Relaxed structures: F-43m CdS(110) on I-42d CdSnAs2(100)

3 cells of CdS(110) on 1 of CdSnAs2(100), with [001] along [010]; the film is strained by +4.4% and −3.6% in the plane and −1.3% along its normal. The learned potential PET-MAD placed the film on the substrate, for up to three pairs of terminations. DFT then relaxed up to 6 Å on each side of the interface, with the rest of the substrate held and the rest of the film rigid, and the same atoms of each slab alone.

The interface (32 As, 49 Cd, 33 S and 16 Sn atoms), relaxed in r2SCAN+rVV10:
130
Lattice="6.1211 0 0 0 11.989 0 0 0 60.48" pbc="T T F"
As 5.055 0.548 7.117
As 0.711 10.831 7.239
Sn 5.608 8.914 8.742
Sn 2.974 11.752 8.702
Cd 5.687 2.386 8.886
Cd 3.647 6.797 9.1
As 4.612 4.514 10.115
As 1.381 7.628 10.127
As 1.674 1.538 10.164
As 4.464 10.509 10.464
Cd 0.074 0.067 11.723
Sn 3.084 3.046 11.73
Sn 0.055 5.991 11.696
Cd 2.955 8.915 11.822
As 1.53 4.496 13.24
As 4.563 1.499 13.267
As 4.618 7.493 13.267
As 1.53 10.49 13.295
Sn 3.061 0 14.798
Cd 0 2.997 14.798
Cd 3.061 5.995 14.798
Sn 0 8.992 14.798
As 1.558 1.499 16.328
As 1.503 7.493 16.328
As 4.591 10.49 16.3
As 4.591 4.496 16.355
Cd 0 0 17.858
Sn 3.061 2.997 17.858
Sn 0 5.995 17.858
Cd 3.061 8.992 17.858
As 4.563 1.499 19.388
As 1.53 4.496 19.361
As 4.618 7.493 19.388
As 1.53 10.49 19.416
Sn 3.061 0 20.919
Cd 0 2.997 20.919
Cd 3.061 5.995 20.919
Sn 0 8.992 20.919
As 1.558 1.499 22.449
As 1.503 7.493 22.449
As 4.591 10.49 22.421
As 4.591 4.496 22.476
Cd 0 0 23.979
Sn 3.061 2.997 23.979
Sn 0 5.995 23.979
Cd 3.061 8.992 23.979
As 4.563 1.499 25.509
As 1.53 4.496 25.482
As 4.618 7.493 25.509
As 1.53 10.49 25.537
Cd 0.103 2.897 27.008
Sn 6.076 9.05 26.99
Sn 3.033 0.039 27.064
Cd 3.103 5.931 27.09
As 1.379 7.502 28.447
As 4.669 4.319 28.492
As 4.661 10.6 28.599
As 1.684 1.59 28.69
Cd 3.265 8.725 29.697
Sn 6.105 5.91 29.987
Cd 0.308 11.945 30.125
Sn 3.36 2.926 30.315
As 3.935 6.812 31.304
As 2.091 5.045 31.459
S 6.079 11.419 32.533
Cd 4.609 1.609 32.558
S 0.217 3.449 32.827
S 0.734 7.566 32.934
Cd 4.916 9.094 32.924
Cd 5.248 5.644 33.409
Cd 1.627 11.467 34.557
S 3.283 1.404 34.718
Cd 1.772 3.427 34.803
S 3.377 9.598 34.84
S 3.372 5.403 35.056
Cd 1.992 7.508 35.066
Cd 4.78 1.408 36.799
S 0.344 11.478 36.785
S 0.299 3.366 36.89
S 0.267 7.482 36.928
Cd 4.875 9.525 36.896
Cd 4.965 5.397 37.008
S 3.351 1.445 38.923
Cd 1.791 3.442 38.924
S 3.351 5.441 38.923
Cd 1.791 7.438 38.924
S 3.351 9.437 38.923
Cd 1.791 11.435 38.924
Cd 4.852 1.444 40.97
S 0.29 3.443 40.969
Cd 4.852 5.44 40.97
S 0.29 7.439 40.969
Cd 4.852 9.437 40.97
S 0.29 11.436 40.969
S 3.351 1.445 43.016
Cd 1.791 3.442 43.017
S 3.351 5.441 43.016
Cd 1.791 7.438 43.017
S 3.351 9.437 43.016
Cd 1.791 11.435 43.017
Cd 4.852 1.444 45.063
S 0.29 3.443 45.062
Cd 4.852 5.44 45.063
S 0.29 7.439 45.062
Cd 4.852 9.437 45.063
S 0.29 11.436 45.062
S 3.351 1.445 47.109
Cd 1.791 3.442 47.11
S 3.351 5.441 47.109
Cd 1.791 7.438 47.11
S 3.351 9.437 47.109
Cd 1.791 11.435 47.11
Cd 4.901 1.459 49.087
Cd 4.901 5.456 49.087
Cd 4.901 9.452 49.087
S 0.336 3.459 49.189
S 0.336 7.455 49.189
S 0.336 11.451 49.189
S 3.371 1.476 51.129
S 3.371 5.472 51.129
S 3.371 9.468 51.129
Cd 1.82 3.473 51.32
Cd 1.82 7.47 51.32
Cd 1.82 11.466 51.32
Cd 5.29 1.479 52.689
Cd 5.29 5.475 52.689
Cd 5.29 9.472 52.689
S 0.406 3.476 53.378
S 0.406 7.473 53.378
S 0.406 11.469 53.378

The strained slab of F-43m CdS(110) alone (33 Cd and 33 S atoms), relaxed in r2SCAN+rVV10:
66
Lattice="6.1211 0 0 0 11.989 0 0 0 34.56" pbc="T T F"
S 0.408 3.463 6.919
S 0.408 7.46 6.919
S 0.408 11.456 6.919
Cd 5.291 1.466 7.607
Cd 5.291 5.462 7.607
Cd 5.291 9.459 7.607
Cd 1.821 3.46 8.976
Cd 1.821 7.457 8.976
Cd 1.821 11.453 8.976
S 3.372 1.463 9.168
S 3.372 5.459 9.168
S 3.372 9.455 9.168
S 0.337 3.446 11.109
S 0.337 7.442 11.109
S 0.337 11.439 11.109
Cd 4.902 1.446 11.208
Cd 4.902 5.443 11.208
Cd 4.902 9.439 11.208
S 3.352 1.432 13.187
Cd 1.793 3.429 13.187
S 3.352 5.428 13.187
Cd 1.793 7.425 13.187
S 3.352 9.424 13.187
Cd 1.793 11.422 13.187
Cd 4.853 1.431 15.234
S 0.292 3.43 15.233
Cd 4.853 5.427 15.234
S 0.292 7.426 15.233
Cd 4.853 9.424 15.234
S 0.292 11.423 15.233
S 3.352 1.432 17.279
Cd 1.793 3.429 17.28
S 3.352 5.428 17.279
Cd 1.793 7.425 17.28
S 3.352 9.424 17.279
Cd 1.793 11.422 17.28
Cd 4.853 1.431 19.327
S 0.292 3.43 19.326
Cd 4.853 5.427 19.327
S 0.292 7.426 19.326
Cd 4.853 9.424 19.327
S 0.292 11.423 19.326
S 3.352 1.432 21.372
Cd 1.793 3.429 21.373
S 3.352 5.428 21.372
Cd 1.793 7.425 21.373
S 3.352 9.424 21.372
Cd 1.793 11.422 21.373
Cd 4.902 1.446 23.351
Cd 4.902 5.443 23.351
Cd 4.902 9.439 23.351
S 0.338 3.446 23.452
S 0.338 7.442 23.452
S 0.338 11.438 23.452
S 3.372 1.463 25.392
S 3.372 5.459 25.392
S 3.372 9.455 25.392
Cd 1.822 3.46 25.584
Cd 1.822 7.457 25.584
Cd 1.822 11.453 25.584
Cd 5.291 1.466 26.952
Cd 5.291 5.462 26.952
Cd 5.291 9.459 26.952
S 0.407 3.463 27.641
S 0.407 7.46 27.641
S 0.407 11.456 27.641
